Relaxed structures from a DFT study of PhSH adsorbed on 4H-SiC(0001), with one OH on each top Si atom

They can include metastable forms and reference structures, such as a clean host or a free molecule. Learned potentials proposed many of the starting structures, and made any amorphous part.

A slab (C54H30O12SSi48), relaxed in r2SCAN+rVV10 with the first 36 atoms held:
145
Lattice="10.6518 0 0 -5.3259 9.2248 0 0 0 32" pbc="T T F"
H 0 0 5
H 5.326 0 5
H 2.663 1.538 5
H 7.989 1.538 5
H 0 3.075 5
H 5.326 3.075 5
H -2.663 4.613 5
H 2.663 4.613 5
H 0 6.15 5
H 5.326 6.15 5
H -2.663 7.688 5
H 2.663 7.688 5
C 0 0 6.098
C 5.326 0 6.098
C 2.663 1.537 6.098
C 7.989 1.537 6.098
C 0 3.075 6.098
C 5.326 3.075 6.098
C -2.663 4.612 6.098
C 2.663 4.612 6.098
C 0 6.15 6.098
C 5.326 6.15 6.098
C -2.663 7.687 6.098
C 2.663 7.687 6.098
Si 3.551 0 6.729
Si 8.877 0 6.729
Si 0.888 1.537 6.729
Si 6.213 1.537 6.729
Si -1.775 3.075 6.729
Si 3.551 3.075 6.729
Si 0.888 4.612 6.729
Si 6.213 4.612 6.729
Si -1.775 6.15 6.729
Si 3.551 6.15 6.729
Si -4.438 7.687 6.729
Si 0.888 7.687 6.729
C 3.551 0.001 8.617
C 8.877 0 8.617
C 0.888 1.536 8.617
C 6.214 1.536 8.617
C -1.775 3.076 8.617
C 3.55 3.076 8.617
C 0.888 4.611 8.617
C 6.213 4.611 8.617
C -1.775 6.151 8.617
C 3.551 6.15 8.617
C -4.438 7.686 8.617
C 0.888 7.685 8.617
Si 2.663 1.538 9.246
Si 7.989 1.538 9.245
Si 0 3.073 9.247
Si 5.326 3.073 9.246
Si -2.663 4.614 9.245
Si 2.663 4.613 9.246
Si 0 6.148 9.246
Si 5.326 6.148 9.246
Si -2.663 7.688 9.246
Si 2.663 7.688 9.246
Si 0 9.223 9.246
Si 5.326 9.223 9.247
C 2.663 1.541 11.129
C 7.99 1.54 11.128
C 0 3.07 11.13
C 5.326 3.07 11.128
C -2.662 4.617 11.128
C 2.662 4.616 11.13
C 0 6.144 11.13
C 5.326 6.145 11.13
C -2.663 7.691 11.129
C 2.663 7.69 11.13
C 0 9.219 11.129
C 5.326 9.219 11.131
Si 1.775 0.005 11.765
Si 7.101 0.005 11.763
Si 4.438 1.53 11.764
Si 9.765 1.53 11.766
Si 1.775 3.08 11.765
Si 7.103 3.08 11.76
Si -0.887 4.605 11.764
Si 4.438 4.606 11.763
Si -3.551 6.155 11.764
Si 1.775 6.155 11.765
Si -0.888 7.68 11.764
Si 4.438 7.68 11.766
C 7.109 3.09 13.647
C 1.781 0.015 13.656
C 7.106 0.014 13.652
C 4.443 1.519 13.656
C 9.77 1.52 13.66
C 1.78 3.09 13.657
C -0.882 4.595 13.657
C 4.443 4.595 13.653
C -3.545 6.165 13.657
C 1.781 6.165 13.659
C -0.882 7.67 13.655
C 4.444 7.669 13.659
Si 2.675 1.556 14.268
Si 7.999 1.555 14.265
Si 0.012 3.054 14.271
Si 5.341 3.054 14.255
Si -2.651 4.628 14.26
Si 2.676 4.629 14.264
Si 0.011 6.13 14.264
Si 5.338 6.128 14.267
Si -2.651 7.706 14.265
Si 2.674 7.707 14.266
Si -5.313 9.205 14.267
Si 0.013 9.205 14.262
O 2.766 1.629 15.916
O 8.091 1.614 15.909
O 0.141 2.995 15.917
O 5.487 2.997 15.893
O -2.543 4.702 15.91
O 2.782 4.708 15.915
O 5.433 6.047 15.917
O 0.095 6.053 15.916
O -2.551 7.788 15.916
O 2.762 7.787 15.917
O -5.204 9.126 15.915
O 0.112 9.124 15.913
H 1.963 2.006 16.312
H 7.304 1.992 16.333
H 7.278 4.975 16.331
H 1.98 5.071 16.321
H 4.644 5.646 16.315
H -0.714 5.677 16.297
H -3.353 8.166 16.314
H 1.965 8.182 16.306
H -0.695 8.763 16.312
H 4.64 8.784 16.329
H -0.654 2.701 16.392
H 4.712 2.68 16.38
H -1.476 4.413 18.677
H 4.788 0.766 18.889
H 7.248 0.919 18.863
C 5.262 1.74 18.902
C 6.648 1.822 18.888
H 3.405 2.825 18.919
C 4.486 2.893 18.916
S -1.616 3.103 18.932
C 7.273 3.071 18.896
C 5.111 4.136 18.912
C 6.496 4.231 18.906
H 4.517 5.043 18.916
H 6.971 5.206 18.914

A slab (C54H30O12SSi48), relaxed in r2SCAN+rVV10 with the first 36 atoms held:
145
Lattice="10.6518 0 0 -5.3259 9.2248 0 0 0 32" pbc="T T F"
H 0 0 5
H 5.326 0 5
H 2.663 1.538 5
H 7.989 1.538 5
H 0 3.075 5
H 5.326 3.075 5
H -2.663 4.613 5
H 2.663 4.613 5
H 0 6.15 5
H 5.326 6.15 5
H -2.663 7.688 5
H 2.663 7.688 5
C 0 0 6.098
C 5.326 0 6.098
C 2.663 1.537 6.098
C 7.989 1.537 6.098
C 0 3.075 6.098
C 5.326 3.075 6.098
C -2.663 4.612 6.098
C 2.663 4.612 6.098
C 0 6.15 6.098
C 5.326 6.15 6.098
C -2.663 7.687 6.098
C 2.663 7.687 6.098
Si 3.551 0 6.729
Si 8.877 0 6.729
Si 0.888 1.537 6.729
Si 6.213 1.537 6.729
Si -1.775 3.075 6.729
Si 3.551 3.075 6.729
Si 0.888 4.612 6.729
Si 6.213 4.612 6.729
Si -1.775 6.15 6.729
Si 3.551 6.15 6.729
Si -4.438 7.687 6.729
Si 0.888 7.687 6.729
C 3.551 0.001 8.616
C 8.877 0.002 8.617
C 0.887 1.537 8.617
C 6.214 1.536 8.617
C -1.775 3.076 8.617
C 3.551 3.076 8.616
C 0.887 4.611 8.617
C 6.214 4.612 8.617
C -1.776 6.151 8.617
C 3.551 6.151 8.616
C -4.439 7.687 8.617
C 0.888 7.686 8.617
Si -0.001 0 9.248
Si 2.663 1.539 9.245
Si 7.989 1.539 9.247
Si -0.001 3.074 9.248
Si 5.326 3.074 9.246
Si -2.663 4.614 9.247
Si 2.663 4.614 9.245
Si 0 6.148 9.247
Si 5.326 6.149 9.246
Si -2.663 7.69 9.245
Si 2.663 7.689 9.246
Si 0 9.223 9.245
C 2.663 1.542 11.127
C 7.989 1.542 11.132
C 0 3.071 11.133
C 5.326 3.071 11.128
C -2.663 4.617 11.13
C 2.664 4.617 11.126
C -0.001 6.145 11.131
C 5.325 6.147 11.129
C -2.664 7.693 11.128
C 2.663 7.692 11.128
C 0 9.221 11.128
C 5.325 9.223 11.132
Si 1.775 0.008 11.764
Si 7.101 0.005 11.764
Si 4.438 1.531 11.762
Si 9.764 1.533 11.771
Si 1.777 3.082 11.762
Si 7.1 3.081 11.764
Si -0.889 4.606 11.769
Si 4.438 4.607 11.763
Si -3.551 6.157 11.762
Si 1.777 6.156 11.761
Si -0.889 7.682 11.762
Si 4.438 7.683 11.765
C 1.784 3.093 13.65
C 1.782 6.165 13.649
C 1.78 0.019 13.656
C 7.106 0.014 13.654
C 4.444 1.521 13.652
C 9.769 1.525 13.669
C 7.105 3.091 13.655
C -0.885 4.596 13.667
C 4.444 4.597 13.654
C -3.546 6.169 13.652
C -0.885 7.673 13.652
C 4.443 7.674 13.658
Si 2.677 1.559 14.262
Si 7.997 1.555 14.27
Si 0.019 3.059 14.274
Si 5.337 3.056 14.263
Si -2.657 4.632 14.265
Si 2.675 4.633 14.265
Si 0.014 6.135 14.258
Si 5.337 6.133 14.261
Si -2.652 7.708 14.26
Si 2.674 7.705 14.266
Si -5.313 9.208 14.27
Si 0.011 9.206 14.263
O 2.775 1.64 15.912
O 8.06 1.622 15.918
O 0.214 3.01 15.909
O 5.424 2.972 15.915
O -2.611 4.727 15.918
O 2.79 4.712 15.913
O 5.441 6.049 15.913
O 0.164 6.097 15.895
O -2.559 7.785 15.912
O 2.786 7.771 15.914
O -5.2 9.128 15.918
O 0.104 9.138 15.914
H 7.221 1.929 16.298
H 1.978 2.038 16.3
H 4.617 2.597 16.304
H 1.989 5.061 16.337
H 7.238 5.156 16.262
H 4.638 5.677 16.312
H 1.963 8.052 16.343
H -3.354 8.178 16.307
H -0.684 8.742 16.319
H 4.642 8.797 16.337
H -0.626 5.861 16.402
H -0.541 2.788 16.477
H 8.27 3.598 17.974
H -2.445 5.985 18.689
S -1.371 3.261 18.795
C -0.614 4.86 18.831
C -1.367 6.036 18.773
C -0.728 7.269 18.821
H -1.322 8.174 18.765
C 0.654 7.345 18.945
H 1.361 4.024 18.976
C 0.775 4.935 18.95
C 1.4 6.174 19.014
H 1.146 8.309 18.984
H 2.48 6.221 19.101

A slab (C54H30O12SSi48), relaxed in r2SCAN+rVV10 with the first 36 atoms held:
145
Lattice="10.6518 0 0 -5.3259 9.2248 0 0 0 32" pbc="T T F"
H 0 0 5
H 5.326 0 5
H 2.663 1.538 5
H 7.989 1.538 5
H 0 3.075 5
H 5.326 3.075 5
H -2.663 4.613 5
H 2.663 4.613 5
H 0 6.15 5
H 5.326 6.15 5
H -2.663 7.688 5
H 2.663 7.688 5
C 0 0 6.098
C 5.326 0 6.098
C 2.663 1.537 6.098
C 7.989 1.537 6.098
C 0 3.075 6.098
C 5.326 3.075 6.098
C -2.663 4.612 6.098
C 2.663 4.612 6.098
C 0 6.15 6.098
C 5.326 6.15 6.098
C -2.663 7.687 6.098
C 2.663 7.687 6.098
Si 3.551 0 6.729
Si 8.877 0 6.729
Si 0.888 1.537 6.729
Si 6.213 1.537 6.729
Si -1.775 3.075 6.729
Si 3.551 3.075 6.729
Si 0.888 4.612 6.729
Si 6.213 4.612 6.729
Si -1.775 6.15 6.729
Si 3.551 6.15 6.729
Si -4.438 7.687 6.729
Si 0.888 7.687 6.729
C 3.551 0.001 8.616
C 8.877 0.002 8.617
C 0.888 1.537 8.617
C 6.214 1.536 8.617
C -1.775 3.076 8.617
C 3.551 3.076 8.616
C 0.888 4.611 8.617
C 6.214 4.612 8.617
C -1.775 6.151 8.617
C 3.551 6.151 8.616
C -4.439 7.687 8.617
C 0.888 7.686 8.617
Si 0 -0.001 9.248
Si 2.663 1.539 9.245
Si 7.99 1.539 9.247
Si 0 3.073 9.248
Si 5.326 3.074 9.245
Si -2.663 4.614 9.246
Si 2.664 4.614 9.245
Si 0 6.147 9.247
Si 5.326 6.149 9.246
Si -2.663 7.689 9.245
Si 2.663 7.689 9.245
Si 0.001 9.223 9.245
C 2.664 1.542 11.127
C 7.99 1.542 11.132
C 0 3.071 11.132
C 5.326 3.071 11.128
C -2.663 4.617 11.13
C 2.664 4.617 11.126
C 0 6.144 11.131
C 5.326 6.147 11.129
C -2.663 7.693 11.128
C 2.664 7.692 11.128
C 0.001 9.22 11.127
C 5.325 9.222 11.132
Si 1.775 0.007 11.764
Si 7.101 0.005 11.764
Si 4.439 1.531 11.762
Si 9.764 1.533 11.771
Si 1.778 3.082 11.762
Si 7.101 3.081 11.765
Si -0.888 4.605 11.769
Si 4.439 4.606 11.762
Si -3.551 6.157 11.762
Si 1.777 6.155 11.761
Si -0.888 7.682 11.762
Si 4.438 7.682 11.765
C 1.785 3.092 13.649
C 1.783 6.165 13.649
C 1.781 0.018 13.656
C 7.106 0.014 13.654
C 4.445 1.521 13.652
C 9.769 1.525 13.669
C 7.106 3.091 13.655
C -0.884 4.595 13.666
C 4.445 4.597 13.654
C -3.546 6.168 13.652
C -0.884 7.672 13.652
C 4.444 7.673 13.658
Si 2.678 1.559 14.261
Si 7.997 1.555 14.27
Si 0.02 3.058 14.273
Si 5.337 3.056 14.263
Si -2.656 4.632 14.266
Si 2.676 4.632 14.264
Si 0.015 6.134 14.257
Si 5.338 6.132 14.261
Si -2.651 7.708 14.26
Si 2.674 7.704 14.266
Si -5.313 9.208 14.27
Si 0.012 9.206 14.263
O 2.775 1.639 15.912
O 8.061 1.621 15.917
O 0.215 3.008 15.908
O 5.425 2.971 15.915
O -2.609 4.726 15.918
O 2.792 4.711 15.913
O 5.442 6.049 15.913
O 0.165 6.096 15.894
O -2.557 7.784 15.912
O 2.788 7.769 15.914
O -5.2 9.128 15.918
O 0.103 9.137 15.914
H 7.223 1.928 16.299
H 1.978 2.037 16.299
H 4.618 2.597 16.304
H 1.991 5.058 16.338
H 7.24 5.155 16.263
H 4.639 5.676 16.311
H 1.963 8.048 16.343
H -3.352 8.177 16.308
H -0.686 8.742 16.317
H 4.643 8.797 16.337
H -0.624 5.858 16.401
H -0.538 2.779 16.476
H 8.287 3.595 17.973
H -2.393 5.981 18.713
S -1.357 3.242 18.791
C -0.576 4.831 18.825
C -1.312 6.017 18.783
C -0.657 7.241 18.83
H -1.238 8.155 18.786
H 1.39 3.966 18.939
C 0.816 4.886 18.927
C 0.728 7.297 18.938
C 1.459 6.115 18.991
H 1.233 8.254 18.976
H 2.54 6.148 19.063
